Relaxed structures: Fd-3m MgAl2O4(100) on Fd-3m ZnAl2O4(100)

1 cell of MgAl2O4(100) on 1 of ZnAl2O4(100), with [011] along [011]; the film is strained by +0.0% and +0.0% in the plane and +0.0% along its normal. The learned potential PET-MAD placed the film on the substrate, for up to three pairs of terminations. DFT then relaxed up to 6 Å on each side of the interface, with the rest of the substrate held and the rest of the film rigid, and the same atoms of each slab alone.

The interface (36 Al, 9 Mg, 72 O and 9 Zn atoms), relaxed in r2SCAN+rVV10:
126
Lattice="5.7 0 0 0 5.7 0 0 0 50.4" pbc="T T F"
O 1.222 3.282 6.663
Al 5.586 4.091 7.244
O 4.199 5.044 7.155
Zn 2.373 2.898 8.05
Al 4.188 5.674 8.877
O 5.65 1.139 8.957
O 0.074 4.367 9.018
O 2.756 1.27 9.084
O 2.735 4.435 9.244
Al 1.321 0.015 9.304
Zn 5.686 2.701 10.085
O 4.08 0.008 10.947
O 1.575 0.033 11.091
Al 2.866 1.433 11.109
Al 2.852 4.278 11.109
O 1.579 2.838 11.217
O 4.114 2.848 11.209
Zn 5.621 0 12.123
O 2.85 1.587 13.008
O 2.85 4.113 13.008
Al 1.425 2.85 13.123
Al 4.275 2.85 13.123
O 0 1.587 13.237
O 0 4.113 13.237
Zn 2.85 0 14.13
O 1.263 2.85 15.023
O 4.437 2.85 15.023
Al 0 1.425 15.138
Al 0 4.275 15.138
O 1.263 0 15.252
O 4.437 0 15.252
Zn 2.85 2.85 16.145
O 0 1.263 17.039
O 0 4.437 17.039
Al 1.425 0 17.153
Al 4.275 0 17.153
O 2.85 1.263 17.268
O 2.85 4.437 17.268
Zn 0 2.85 18.161
O 1.587 0 19.054
O 4.113 0 19.054
Al 2.85 1.425 19.168
Al 2.85 4.275 19.168
O 1.587 2.85 19.283
O 4.113 2.85 19.283
Zn 0 0 20.174
O 2.85 1.586 21.07
O 2.85 4.115 21.07
Al 1.425 2.85 21.182
Al 4.276 2.85 21.182
O 0 1.585 21.294
O 0 4.115 21.294
Zn 2.851 0 22.187
O 1.264 2.85 23.082
O 4.438 2.85 23.083
Al 0.001 1.422 23.197
Al 0.001 4.279 23.197
O 1.267 0.001 23.306
O 4.435 0 23.306
Zn 2.851 2.851 24.193
O 0.001 1.269 25.098
O 0.001 4.433 25.098
Al 1.424 0.001 25.209
Al 4.278 0.001 25.209
O 2.851 1.268 25.32
O 2.851 4.433 25.32
Mg 0.001 2.851 26.207
O 1.581 0.001 27.115
O 4.121 0.001 27.115
Al 2.851 1.43 27.228
Al 2.851 4.272 27.228
O 1.578 2.851 27.335
O 4.125 2.851 27.335
Mg 0.001 0.001 28.233
O 2.851 1.579 29.135
O 2.852 4.124 29.135
Al 1.425 2.852 29.245
Al 4.278 2.851 29.244
O 0.003 1.579 29.353
O 0.001 4.124 29.353
Mg 2.851 0.001 30.255
O 4.431 2.847 31.155
O 1.272 2.855 31.157
Al 0.001 1.427 31.263
Al 0.001 4.276 31.264
O 1.272 0.005 31.371
O 4.431 5.697 31.371
Mg 2.852 2.851 32.271
O 5.697 1.271 33.172
O 0.005 4.43 33.173
Al 1.426 0.001 33.279
Al 4.277 0 33.28
O 2.847 1.271 33.387
O 2.855 4.43 33.386
Mg 0.001 2.85 34.289
O 4.122 0.005 35.189
O 1.581 5.697 35.187
Al 2.851 1.426 35.296
Al 2.851 4.277 35.295
O 1.581 2.847 35.403
O 4.122 2.856 35.403
Mg 0.002 0.001 36.303
O 2.855 1.58 37.205
O 2.847 4.121 37.204
Al 1.427 2.85 37.312
Al 4.276 2.851 37.312
O 0.005 1.58 37.418
O 5.697 4.121 37.419
Mg 2.791 5.698 38.312
O 4.426 2.844 39.21
O 1.278 2.85 39.233
Al 0.023 1.448 39.333
Al 5.687 4.282 39.314
O 4.413 0.079 39.357
O 1.237 0.012 39.477
Mg 2.862 2.702 40.355
Al 4.2 0.054 41.162
O 5.568 4.437 41.151
O 5.64 1.271 41.421
O 2.949 4.374 41.395
O 2.767 1.124 41.526
Al 1.337 5.612 41.489
Mg 5.606 3.09 42.598
Al 2.814 3.933 43.134
O 1.243 4.564 43.221
O 4.137 3.191 43.766

The strained slab of Fd-3m MgAl2O4(100) alone (18 Al, 9 Mg and 36 O atoms), relaxed in r2SCAN+rVV10:
63
Lattice="5.7 0 0 0 5.7 0 0 0 32" pbc="T T F"
O 5.34 1.283 6.515
O 3.959 4.096 7.07
Al 4.59 5.664 7.136
Mg 5.454 2.755 7.671
Al 2.94 4.184 8.793
O 1.734 5.618 8.757
O 4.18 0.097 8.886
O 1.577 2.788 8.88
Al 2.801 1.349 9.124
O 4.117 2.716 9.134
Mg 0.152 0.012 9.92
O 2.843 4.087 10.81
O 2.781 1.563 10.929
Al 1.405 2.874 10.947
Al 4.273 2.837 10.971
O 0.009 1.574 11.076
O 0.002 4.129 11.052
Mg 2.855 5.641 11.976
O 4.432 2.849 12.871
O 1.273 2.857 12.872
Al 0.002 1.429 12.978
Al 0.002 4.278 12.979
O 1.273 0.008 13.087
O 4.432 5.699 13.087
Mg 2.853 2.853 13.986
O 5.698 1.273 14.887
O 0.006 4.432 14.888
Al 1.428 0.003 14.995
Al 4.278 0.002 14.995
O 2.849 1.273 15.102
O 2.856 4.432 15.102
Mg 0.003 2.852 16.004
O 4.123 0.007 16.904
O 1.582 5.699 16.903
Al 2.852 1.428 17.011
Al 2.852 4.279 17.01
O 1.582 2.849 17.119
O 4.123 2.858 17.119
Mg 0.003 0.003 18.018
O 2.856 1.582 18.921
O 2.848 4.123 18.92
Al 1.428 2.852 19.027
Al 4.278 2.853 19.027
O 0.006 1.582 19.134
O 5.699 4.123 19.134
Mg 2.792 0 20.027
O 4.428 2.846 20.925
O 1.279 2.852 20.948
Al 0.025 1.45 21.049
Al 5.688 4.284 21.029
O 4.415 0.081 21.073
O 1.238 0.014 21.193
Mg 2.864 2.704 22.07
Al 4.201 0.056 22.878
O 5.57 4.439 22.867
O 5.642 1.273 23.136
O 2.95 4.376 23.111
O 2.768 1.127 23.241
Al 1.339 5.614 23.204
Mg 5.608 3.092 24.313
Al 2.815 3.935 24.849
O 1.245 4.566 24.936
O 4.138 3.193 25.482

The interface (36 Al, 9 Mg, 72 O and 9 Zn atoms), relaxed in r2SCAN+rVV10:
126
Lattice="5.7 0 0 0 5.7 0 0 0 50.4" pbc="T T F"
O 1.256 3.025 6.689
O 4.095 4.468 7.198
Al 5.627 3.745 7.364
Zn 2.728 3.066 7.83
O 5.605 1.133 8.867
Al 4.187 5.597 8.926
O 2.794 1.261 9.01
O 0.087 4.39 9.023
Al 1.339 0.062 9.237
O 2.712 4.457 9.254
Zn 5.699 2.673 10.074
O 4.083 0.008 10.93
O 1.557 0.072 11.041
Al 2.865 1.448 11.055
Al 2.824 4.289 11.092
O 1.567 2.847 11.2
O 4.112 2.855 11.182
Zn 5.629 0.003 12.101
O 2.85 1.587 12.982
O 2.85 4.113 12.982
Al 1.425 2.85 13.097
Al 4.275 2.85 13.097
O 0 1.587 13.211
O 0 4.113 13.211
Zn 2.85 0 14.104
O 1.263 2.85 14.997
O 4.437 2.85 14.997
Al 0 1.425 15.112
Al 0 4.275 15.112
O 1.263 0 15.226
O 4.437 0 15.226
Zn 2.85 2.85 16.119
O 0 1.263 17.013
O 0 4.437 17.013
Al 1.425 0 17.127
Al 4.275 0 17.127
O 2.85 1.263 17.242
O 2.85 4.437 17.242
Zn 0 2.85 18.135
O 1.587 0 19.028
O 4.113 0 19.028
Al 2.85 1.425 19.142
Al 2.85 4.275 19.142
O 1.587 2.85 19.257
O 4.113 2.85 19.257
Zn 0 0 20.148
O 2.85 1.586 21.044
O 2.85 4.115 21.044
Al 1.425 2.85 21.156
Al 4.276 2.85 21.156
O 0 1.585 21.268
O 0 4.116 21.268
Zn 2.85 0 22.161
O 1.264 2.85 23.057
O 4.437 2.851 23.057
Al 0 1.422 23.171
Al 0 4.279 23.171
O 1.267 0.001 23.279
O 4.434 0.001 23.279
Zn 2.85 2.851 24.167
O 0.001 1.269 25.072
O 0 4.433 25.072
Al 1.424 0.001 25.183
Al 4.277 0.001 25.183
O 2.85 1.268 25.294
O 2.851 4.433 25.294
Mg 0.001 2.851 26.181
O 1.58 0.001 27.088
O 4.121 0.001 27.089
Al 2.85 1.429 27.202
Al 2.851 4.272 27.202
O 1.577 2.851 27.309
O 4.124 2.851 27.309
Mg 0.001 0.001 28.207
O 2.851 1.579 29.109
O 2.851 4.123 29.109
Al 1.425 2.852 29.219
Al 4.277 2.851 29.218
O 0.002 1.579 29.327
O 0 4.124 29.328
Mg 2.851 0.001 30.229
O 4.431 2.847 31.13
O 1.271 2.855 31.131
Al 0.001 1.427 31.237
Al 0.001 4.276 31.238
O 1.271 0.005 31.346
O 4.431 5.697 31.346
Mg 2.851 2.85 32.245
O 5.696 1.271 33.146
O 0.004 4.43 33.147
Al 1.426 0.001 33.254
Al 4.276 0 33.254
O 2.847 1.271 33.361
O 2.854 4.429 33.361
Mg 0.001 2.85 34.263
O 4.121 0.005 35.163
O 1.58 5.697 35.162
Al 2.851 1.426 35.27
Al 2.851 4.277 35.269
O 1.581 2.847 35.378
O 4.121 2.855 35.378
Mg 0.001 0 36.277
O 2.854 1.58 37.179
O 2.846 4.121 37.178
Al 1.426 2.85 37.286
Al 4.276 2.851 37.286
O 0.004 1.579 37.393
O 5.697 4.121 37.393
Mg 2.79 5.698 38.286
O 4.426 2.843 39.184
O 1.278 2.85 39.207
O 4.413 0.079 39.332
Al 0.023 1.448 39.308
Al 5.686 4.282 39.288
O 1.237 0.012 39.452
Mg 2.862 2.702 40.329
Al 4.199 0.054 41.137
O 5.568 4.437 41.126
O 5.64 1.27 41.395
O 2.948 4.373 41.37
O 2.766 1.124 41.5
Al 1.337 5.611 41.463
Mg 5.606 3.089 42.572
Al 2.813 3.933 43.108
O 1.243 4.564 43.195
O 4.137 3.191 43.74
